Relaxed structures: monolayer ZrS2 on Hf(0001)

The learned potential PET-MAD placed the sheet on the contact. DFT then relaxed the sheet and the contact's outer planes.

The sheet on a slab of the contact (Hf16S6Zr3), relaxed in r2SCAN+rVV10:
25
Lattice="0 6.3707 0 -5.5172 -3.1853 0 0 0 26.5322" pbc="T T F"
Hf -4.598 -1.593 7.085
Hf -1.839 0 7.085
Hf -4.598 1.593 7.085
Hf -1.839 3.185 7.085
Hf -2.759 -1.593 9.44
Hf 0 0 9.44
Hf -2.759 1.593 9.44
Hf 0 3.185 9.44
Hf -4.598 -1.593 12.069
Hf -1.839 0 12.069
Hf -4.598 1.593 12.069
Hf -1.839 3.185 12.069
Hf -0.097 0.028 14.419
Hf -2.712 1.588 14.547
Hf -2.706 4.758 14.521
Hf -5.5 -0.02 14.574
S -3.592 0.008 16.361
S -1.854 3.085 16.444
S -4.885 2.905 16.704
Zr -1.527 5.231 17.725
Zr -5.301 -1.206 17.811
Zr -3.484 2.13 18.495
S -1.511 0.88 19.325
S -5.408 0.873 19.405
S -3.407 4.373 19.446

The sheet on a slab of the contact (Hf20S6Zr3), relaxed in r2SCAN+rVV10:
29
Lattice="0 6.3707 0 -5.5172 -3.1853 0 0 0 29.0668" pbc="T T F"
Hf -2.759 -1.593 7.104
Hf 0 0 7.104
Hf -2.759 1.593 7.104
Hf 0 3.185 7.104
Hf -4.598 -1.593 9.465
Hf -1.839 0 9.465
Hf -4.598 1.593 9.465
Hf -1.839 3.185 9.465
Hf -2.759 -1.593 12.049
Hf 0 0 12.049
Hf -2.759 1.593 12.049
Hf 0 3.185 12.049
Hf -4.598 -1.593 14.559
Hf -1.839 0 14.559
Hf -4.598 1.593 14.559
Hf -1.839 3.185 14.559
Hf -0.095 0.031 16.938
Hf -2.702 4.763 17.046
Hf -5.497 -0.019 17.098
Hf -2.715 1.592 17.066
S -3.589 0.012 18.882
S -1.854 3.089 18.958
S -4.9 2.912 19.221
Zr -5.302 -1.194 20.328
Zr -1.535 5.226 20.255
Zr -3.488 2.128 21.006
S -1.515 0.885 21.842
S -5.409 0.876 21.929
S -3.413 4.368 21.968
